Relaxed structures: amorphous Zr93La7 oxynitride with 40% N

A learned potential made each cell by melting and quenching, and DFT then relaxed it at 0 K.

A cell of the glass, with its volume free (La3N25O37Zr35), relaxed in r2SCAN+rVV10:
100
Lattice="11.194 0 0 0 11.194 0 0 0 11.194" pbc="T T T"
Zr 2.316 2.673 0.097
N 8.167 7.973 0.115
N 3.806 0.714 0.242
N 4.247 3.449 0.212
O 6.718 1.003 0.303
N 1.058 4.393 0.479
O 0.234 9.993 0.548
Zr 2.235 10.36 0.633
Zr 7.596 2.874 0.653
N 2.799 8.298 0.778
Zr 10.316 0.603 0.871
N 9.593 2.605 1.017
Zr 1.865 6.382 0.976
O 1.184 1.144 1.135
Zr 7.972 6.263 1.308
Zr 8.036 9.601 1.703
Zr 5.029 0.548 1.856
O 3.622 5.753 1.902
Zr 10.871 3.919 1.99
O 6.056 10.002 2.061
O 2.526 3.063 2.164
La 4.819 7.939 2.193
O 6.421 3.131 2.326
Zr 4.398 3.813 2.317
N 9.346 5.286 2.501
O 6.423 6.104 2.511
N 9.226 11.075 2.494
N 3.184 10.693 2.623
O 0.874 5.959 2.711
N 8.86 8.247 3.007
Zr 2.14 1.329 3.23
O 4.339 1.812 3.423
O 0.332 2.714 3.454
O 0.278 8.499 3.512
Zr 10.246 6.764 3.75
Zr 1.974 9.418 3.963
Zr 10.058 10.019 3.983
N 3.473 7.824 4.071
N 0.693 11.179 4.066
La 7.344 4.542 4.212
N 4.126 4.459 4.319
Zr 2.57 5.93 4.275
O 9.041 2.802 4.742
Zr 10.989 1.775 5.134
O 2.218 2.001 5.288
N 0.509 6.04 5.345
Zr 4.229 2.826 5.383
N 8.84 6.077 5.4
O 9.564 0.325 5.488
O 6.243 2.899 5.608
O 6.845 0.146 5.722
O 9.635 9 5.902
N 1.962 9.05 5.98
Zr 7.914 1.825 6.086
N 3.141 6.272 6.188
Zr 3.993 8.175 6.154
O 6.31 8.21 6.467
Zr 10.341 5.068 6.553
Zr 8.377 7.585 6.715
N 11.003 3.008 6.852
Zr 1.095 7.388 6.998
N 4.225 10.131 7.099
O 0.607 0.503 7.166
O 3.406 3.571 7.161
Zr 6.225 10.211 7.173
O 8.338 3.613 7.31
Zr 9.985 10.48 7.299
Zr 1.755 2.43 7.562
O 10.273 6.838 7.626
Zr 2.174 10.293 7.721
O 8.83 1 7.794
O 1.285 5.364 7.966
Zr 3.419 5.486 8.029
N 2.947 7.734 8.147
O 0.261 9.227 8.125
O 3.051 1.04 8.303
O 7.739 6.608 8.461
N 8.254 9.53 8.459
O 6.211 0.596 8.586
Zr 10.037 2.535 8.743
N 5.42 4.997 8.778
Zr 7.479 4.573 8.908
O 9.798 4.549 9.23
N 0.992 2.887 9.448
Zr 4.393 0.176 9.54
O 5.438 9.449 9.574
Zr 7.935 0.43 9.725
O 8 2.568 9.748
Zr 6.988 8.051 9.711
Zr 0.451 5.011 9.784
N 2.713 10.049 9.78
O 10.111 0.789 9.87
Zr 3.654 8.189 9.993
O 3.048 5.965 10.193
La 10.358 8.711 10.21
Zr 5.036 5.192 10.74
O 0.346 6.83 10.762
O 5.4 7.279 10.947
N 7.214 4.866 11.065
O 8.801 10.48 11.185

A cell of the glass, with its volume free (La2N24O37Zr35), relaxed in r2SCAN+rVV10:
98
Lattice="10.9649 0 0 0 10.9649 0 0 0 10.9649" pbc="T T T"
N 7.515 9.442 0.065
Zr 0.743 3.274 0.529
O 2.158 10.556 0.512
N 4.98 0 0.695
O 0.502 5.44 0.682
Zr 9.292 5.786 0.698
Zr 8.73 1.994 1.023
N 2.393 7.742 1.247
N 5.26 8.314 1.306
N 10.256 8.259 1.337
Zr 3.318 1.051 1.399
N 7.082 5.914 1.398
Zr 5.859 4.043 1.489
N 3.849 5.234 1.62
Zr 6.452 9.938 1.834
N 10.217 3.159 2.095
N 8.588 0.355 2.257
O 1.804 2.548 2.347
O 4.535 2.573 2.445
N 7.466 2.965 2.356
Zr 0.802 7.141 2.517
Zr 4.055 7.18 2.547
O 9.428 6.003 2.86
Zr 9.726 9.593 2.923
O 7.783 8.726 3.049
N 0.448 10.819 3.124
Zr 2.915 4.172 3.15
O 1.345 5.337 3.344
O 3.193 0.131 3.394
Zr 7.182 6.83 3.435
Zr 0.228 1.759 3.46
Zr 8.881 4.123 3.503
O 6.185 10.903 3.768
N 2.617 7.968 3.938
Zr 7.911 1.092 4.079
N 0.005 8.33 4.101
Zr 4.679 1.225 4.245
O 6.883 4.853 4.203
N 5.433 7.564 4.174
Zr 1.734 9.763 4.394
O 3.937 5.44 4.472
O 9.466 2.468 4.646
O 3.7 3.029 4.792
O 6.358 2.315 5.219
N 8.85 10.63 5.152
O 1.068 1.902 5.311
O 8.096 7.126 5.323
O 9.796 4.948 5.353
Zr 10.106 7.114 5.447
Zr 5.362 4.37 5.512
Zr 3.709 7.235 5.528
La 6.769 9.083 5.747
N 4.238 0.729 6.162
Zr 10.618 3.344 6.329
Zr 2.751 2.261 6.487
O 1.802 9.682 6.455
O 1.605 4.009 6.626
O 5.569 5.925 6.647
O 4.501 8.799 6.633
O 0.67 6.835 6.732
O 9.859 8.599 6.95
Zr 9.292 10.7 7.191
Zr 6.163 1.784 7.294
O 4.429 3.343 7.343
O 9.95 1.688 7.436
O 3.137 6.611 7.428
N 7.335 0.087 7.723
O 6.901 7.95 7.74
O 7.454 3.318 7.812
Zr 3.777 10.434 7.825
La 7.932 5.948 7.885
Zr 0.825 8.603 7.983
N 10.327 4.365 8.141
Zr 1.233 5.403 8.074
O 2.237 1.243 8.184
Zr 4.938 7.332 8.273
N 4.928 1.123 8.853
Zr 9.114 2.802 9.05
O 2.341 9.638 9.106
N 10.583 10.035 9.071
N 5.015 9.33 9.231
O 6.149 6.064 9.38
O 1.105 7.054 9.382
Zr 3.913 2.875 9.498
O 2.394 4.49 9.562
Zr 6.407 10.841 9.735
Zr 1.185 0.478 9.852
N 8.688 7.007 10.147
O 3.941 7.175 10.089
O 7.797 1.518 10.212
N 10.631 1.878 10.476
Zr 9.452 8.861 10.542
O 5.377 3.443 10.671
O 8.918 4.062 10.685
N 2.478 2.124 10.798
Zr 2.449 6.166 10.909
Zr 6.617 7.322 10.885
Zr 3.689 9.173 10.944

A cell of the glass, with its volume free (La3N25O37Zr35), relaxed in r2SCAN+rVV10:
100
Lattice="11.0482 0 0 0 11.0482 0 0 0 11.0482" pbc="T T T"
O 8.159 3.513 0.037
O 2.629 3.983 0.037
O 10.28 7.074 0.102
O 5.394 1.451 0.181
O 7.657 6.115 0.218
O 3.765 10.152 0.173
O 5.568 4.205 0.339
N 10.738 4.235 0.513
Zr 5.009 8.645 0.704
O 8.113 1.103 0.874
N 2.495 1.436 0.934
N 4.011 6.808 0.968
O 0.849 9.981 1.008
Zr 1.295 3.176 1.384
Zr 9.135 5.277 1.498
Zr 6.762 2.633 1.559
N 10.778 1.639 1.7
Zr 5.88 5.745 1.73
Zr 4.156 0.548 1.806
Zr 10.815 8.368 1.78
O 9.109 9.555 2.097
O 5.616 10.14 2.115
O 6.32 7.747 2.282
N 7.441 4.542 2.468
Zr 2.901 6.189 2.61
Zr 9.018 0.52 2.717
N 9.321 6.957 2.713
Zr 1.118 0.256 2.83
N 5.035 2.095 2.885
O 2.007 4.277 2.955
N 0.991 7.078 2.972
O 3.049 10.384 3.129
N 4.628 5.123 3.249
N 7.739 2.063 3.37
O 10.123 4.419 3.525
Zr 8.04 8.437 3.532
O 0.437 9.526 3.561
Zr 4.946 9.031 3.801
O 1.976 1.937 3.856
Zr 3.708 3.271 4.017
N 3.572 7.519 4.126
N 10.526 0.877 4.225
Zr 10.515 6.34 4.312
Zr 8.021 3.926 4.387
N 7.921 10.52 4.42
Zr 6.19 1.042 4.493
Zr 0.102 2.846 4.545
Zr 1.758 8.382 4.635
N 6.359 7.948 5
O 9.349 7.996 5.09
N 5.155 10.433 5.173
Zr 5.059 6.148 5.267
N 6.395 4.478 5.546
O 3.421 4.667 5.523
O 4.493 2.143 5.665
N 9.335 2.84 5.682
Zr 9.166 0.768 5.855
O 9.223 5.505 5.885
N 0.965 6.907 5.955
N 7.034 1.381 6.34
Zr 6.899 9.666 6.326
N 0.707 3.634 6.432
O 2.254 9.375 6.391
Zr 2.016 5.131 6.813
La 3.718 0.095 6.894
Zr 6.007 3.033 6.935
Zr 9.185 7.318 7.026
O 4.228 6.62 7.08
O 10.964 0.897 7.243
O 8.763 10.308 7.209
Zr 9.535 4.049 7.321
N 7.453 7.952 7.798
Zr 1.577 8.21 7.922
N 5.527 10.038 7.88
O 10.544 8.419 8.037
O 7.715 3.59 8.09
Zr 1.124 2.303 8.265
O 2.57 3.877 8.401
Zr 5.331 8.04 8.386
O 1.379 6.225 8.72
Zr 10.205 10.555 8.709
N 9.186 5.883 8.761
O 5.306 3.297 8.925
N 2.877 1.239 9.03
O 10.659 3.523 9.02
O 1.165 9.877 9.022
O 3.338 8.088 9.123
O 8.902 1.06 9.331
O 5.852 6.114 9.257
Zr 6.965 4.554 9.752
La 3.582 5.746 9.804
La 6.946 11.023 9.831
O 0.318 1.13 9.934
Zr 10.86 5.547 9.887
Zr 8.177 7.701 9.918
O 8.962 9.535 10.059
Zr 3.873 2.531 10.236
N 6.311 8.631 10.272
Zr 1.984 10.927 10.564
Zr 9.739 2.146 10.91

A cell of the glass, with its volume free (La3N25O37Zr35), relaxed in r2SCAN+rVV10:
100
Lattice="11.0688 0 0 0 11.0688 0 0 0 11.0688" pbc="T T T"
O 2.888 0.772 0.121
Zr 4.712 1.767 0.12
N 9.173 2.956 0.098
N 5.965 6.009 0.203
O 1.665 6.844 0.245
N 5.267 9.097 0.192
O 10.355 8.441 0.637
O 9.963 10.939 0.602
Zr 0.997 0.533 0.709
Zr 7.99 1.819 1.317
Zr 10.882 6.517 1.291
N 1.033 4.701 1.426
O 4.023 3.218 1.518
N 6.795 3.539 1.482
La 3.104 8.363 1.475
O 7.608 8.511 1.574
Zr 10.687 3.251 1.7
Zr 5.166 5.01 1.682
Zr 6.175 10.181 1.673
O 5.008 0.793 1.944
O 1.645 10.187 2.029
Zr 9.366 9.592 2.1
O 9.472 5.236 2.294
O 0.603 1.563 2.411
O 3.645 6.214 2.464
N 7.89 11.023 2.635
N 9.062 2.498 3.055
N 0.667 6.872 3.095
Zr 1.923 5.19 3.208
N 5.362 9.115 3.189
Zr 4.464 2.075 3.447
Zr 7.595 4.096 3.387
N 6.279 5.77 3.403
O 10.414 9.991 3.735
O 8.937 7.745 3.82
Zr 6.804 7.8 3.888
O 3.617 3.878 4.032
Zr 1.367 10.976 4.016
O 6.433 2.434 4.113
N 0.377 4.166 4.246
Zr 10.112 5.929 4.336
O 2.586 9.128 4.337
N 3.088 0.982 4.453
Zr 7.528 0.572 4.614
Zr 4.654 5.64 4.803
Zr 9.937 2.754 4.85
Zr 4.458 9.51 5.018
O 5.614 0.198 5.229
N 8.705 4.483 5.17
O 2.626 6.036 5.17
O 0.456 1.375 5.252
N 5.325 7.621 5.425
Zr 9.817 8.956 5.445
O 7.722 9.462 5.471
Zr 1.616 7.751 5.582
La 2.065 2.973 5.84
N 8.98 1.147 5.91
N 10.77 7.186 5.856
O 0.598 9.937 5.909
N 5.244 4.762 6.47
Zr 10.597 0.534 7.046
Zr 4.873 0.785 7.131
Zr 7.473 4.951 7.06
O 4.251 9.835 7.151
N 8.181 6.907 7.33
N 3.488 2.236 7.441
O 2.365 7.66 7.394
O 6.323 2.274 7.522
O 9.582 9.729 7.513
Zr 7.643 8.914 7.655
La 4.637 6.807 7.761
N 0.634 2.13 7.874
O 6.666 10.759 8.043
Zr 4.915 3.622 8.413
N 8.804 4.278 8.544
N 6.255 5.152 8.799
Zr 9.674 6.229 8.809
O 9.326 1.057 8.867
O 6.027 8.247 8.857
Zr 7.326 1.253 9.061
O 10.905 7.946 9.111
Zr 2.285 1.532 9.158
O 3.107 5.607 9.17
N 4.475 0.663 9.273
Zr 10.387 3.036 9.32
Zr 1.713 7.183 9.273
N 0.335 5.136 9.419
Zr 4.553 9.709 9.4
O 0.797 10.893 9.638
O 8.272 9.065 9.698
O 2.907 8.711 9.914
Zr 10.176 9.702 9.902
O 6.162 2.839 9.982
O 3.479 3.135 9.975
Zr 7.415 4.555 10.473
O 8.644 6.329 10.54
Zr 1.908 4.447 10.611
N 0.885 2.571 10.746
Zr 6.875 7.767 10.808
O 6.822 0.642 11.038

A cell of the glass, with its volume free (La2N24O37Zr35), relaxed in r2SCAN+rVV10:
98
Lattice="10.9062 0 0 0 10.9062 0 0 0 10.9062" pbc="T T T"
N 6.313 4.445 0.142
La 3.472 0.512 0.373
O 0.721 6.564 0.399
O 8.689 6.963 0.551
O 2.452 3.99 0.723
N 5.668 7.317 0.749
N 2.957 8.664 0.718
O 5.496 1.902 0.889
O 8.125 9.723 0.971
O 10.778 9.036 1.097
Zr 6.667 0.267 1.522
N 8.612 4.21 1.505
N 10.085 1.133 1.921
Zr 6.373 3.736 2.047
Zr 1.351 7.843 2.02
Zr 4.463 8.044 2.157
N 5.051 10.102 2.312
Zr 9.533 10.129 2.379
Zr 8.476 6.131 2.481
N 3.022 1.213 2.662
O 7.355 2.01 2.741
Zr 2.567 4.366 2.689
N 2.864 6.5 2.737
Zr 1.08 1.339 3.017
Zr 9.491 3.094 3.015
O 4.469 3.66 2.952
O 10.724 6.798 2.981
N 6.558 5.562 3.057
N 0.793 3.314 3.361
O 2.186 9.309 3.434
N 7.731 10.338 3.554
Zr 3.877 10.765 3.855
O 9.261 4.802 4.011
N 8.337 7.301 4.211
O 10.328 9.585 4.242
O 9.307 1.803 4.567
N 4.854 7.764 4.645
Zr 7.286 1.126 4.76
Zr 3.073 6.662 4.848
O 5.122 1.121 4.927
N 2.775 4.624 4.932
Zr 6.492 6.395 4.904
Zr 10.176 6.387 4.882
N 1.161 0.983 5.042
Zr 4.651 3.316 4.971
Zr 8.437 9.157 5.148
O 6.752 3.116 5.159
O 1.199 7.461 5.439
Zr 1.262 9.726 5.372
Zr 1.494 3.084 5.748
O 3.28 9.852 5.91
N 5.256 5.024 6.069
O 10.902 4.928 6.213
N 8.226 0.006 6.269
Zr 10.037 1.093 6.311
O 7.981 5.565 6.515
O 9.832 7.725 6.515
O 6.932 8.137 6.522
N 3.43 2.72 6.629
Zr 4.863 8.602 6.782
O 8.877 2.732 6.961
O 3.138 6.904 7.036
O 0.235 10.277 6.98
Zr 6.949 3.876 7.062
O 5.536 10.365 7.344
N 0.556 2.23 7.504
Zr 3.596 4.848 7.53
Zr 0.856 6.748 7.514
Zr 4.298 1.027 7.64
Zr 8.357 7.096 7.815
O 6.215 1.974 7.859
Zr 10.213 3.907 7.986
N 1.572 4.828 8.2
La 7.636 0.045 8.594
O 5.261 4.379 8.625
Zr 1.042 0.454 8.693
O 4.94 7.969 8.768
O 2.998 10.452 8.774
O 7.95 3.945 8.891
N 9.977 6.186 8.879
N 1.068 8.232 8.945
O 9.9 0.534 9.063
O 8.631 8.712 9.206
O 4.232 1.853 9.449
O 7.114 6.562 9.395
Zr 3.039 8.311 9.642
O 3.267 6.141 9.796
Zr 6.089 2.696 9.942
Zr 5.282 5.963 10.115
N 10.421 3.747 10.163
Zr 10.397 7.908 10.234
Zr 1.341 4.902 10.305
O 7.787 1.583 10.5
Zr 8.562 5.008 10.474
O 6.067 10.21 10.504
N 1.147 1.097 10.584
Zr 7.051 8.425 10.686
Zr 10.098 1.734 10.754

A cell of the glass, with its volume free (La3N25O37Zr35), relaxed in r2SCAN+rVV10:
100
Lattice="10.9779 0 0 0 10.9779 0 0 0 10.9779" pbc="T T T"
O 10.266 3.302 0.304
O 6.25 6.535 0.252
O 7.662 3.172 0.761
N 8.612 8.471 0.85
Zr 10.713 8.484 0.891
O 5.279 3.717 0.97
N 1.519 4.961 0.985
Zr 5.277 8.18 1.045
N 10.96 0.838 1.191
Zr 1.04 2.74 1.333
O 3.084 2.806 1.306
Zr 8.167 6.472 1.306
Zr 8.929 1.701 1.405
O 7.867 10.926 1.501
N 10.269 6.489 1.559
N 3.533 6.896 1.701
O 1.489 9.334 1.841
Zr 3.699 4.752 1.947
La 4.009 0.703 2.454
O 4.488 9.396 2.51
Zr 6.636 3.633 2.591
O 6.782 7.728 2.597
N 8.108 5.174 2.943
Zr 0.641 5.57 2.874
Zr 8.062 9.337 2.919
O 10.089 9.518 2.911
Zr 0.579 10.873 3.039
O 1.869 1.596 3.075
O 5.634 2.023 3.139
N 10.971 3.586 3.104
Zr 2.775 8.301 3.124
O 5.249 5.06 3.24
N 8.335 2.164 3.353
N 2.532 4.45 3.72
Zr 9.156 3.927 4.152
N 1.407 7.058 4.184
O 2.059 10.032 4.368
N 6.947 10.155 4.467
Zr 1.416 2.913 4.63
La 6.631 6.416 4.728
O 4.12 7.704 4.72
Zr 6.685 1.28 4.799
O 8.774 8.147 4.752
O 0.126 0.885 4.87
N 4.723 0.522 5.047
O 7.172 3.863 5.074
O 10.144 5.71 5.086
Zr 2.983 5.781 5.192
Zr 10.75 7.749 5.544
Zr 4.943 9.429 5.523
O 10.766 3.328 5.932
O 2.235 1.711 6.214
O 4.802 5.277 6.247
Zr 8.103 9.55 6.191
O 10.31 9.816 6.243
Zr 1.398 10.541 6.297
N 8.042 0.648 6.4
Zr 9.877 1.506 6.461
N 2.058 4.661 6.627
N 6.344 8.416 6.611
O 5.998 2.196 6.664
O 1.424 8.543 6.695
Zr 4.176 1.28 6.854
O 7.93 5.76 6.935
Zr 9.916 5.118 7.078
O 3.49 10.257 7.051
Zr 6.77 4.047 7.181
N 8.709 3.133 7.523
N 10.26 7.121 7.515
N 0.26 1.112 7.902
Zr 1.437 2.947 7.959
Zr 3.768 5.08 8.056
Zr 7.219 1.073 8.265
N 3.511 2.932 8.303
O 5.334 0.355 8.405
O 7.874 9.862 8.448
O 5.835 5.472 8.586
O 2.744 6.718 8.581
La 7.214 7.402 8.651
Zr 0.601 8.306 8.653
O 10.89 4.285 8.817
N 6.689 3.002 9.167
O 1.836 10.131 9.154
Zr 3.971 10.121 9.474
Zr 8.914 3.212 9.643
Zr 0.273 0.414 9.923
N 8.81 1.108 9.99
N 10.343 9.53 10.002
O 1.611 2.277 10.104
O 3.839 4.878 10.28
N 8.501 5.335 10.336
Zr 3.758 2.481 10.361
Zr 6.354 4.57 10.437
N 0.75 7.207 10.381
O 3.816 8.357 10.488
O 6.17 9.307 10.487
Zr 8.199 10.039 10.524
Zr 2.718 6.618 10.66
Zr 10.748 5.379 10.793
N 3.954 0.545 10.864
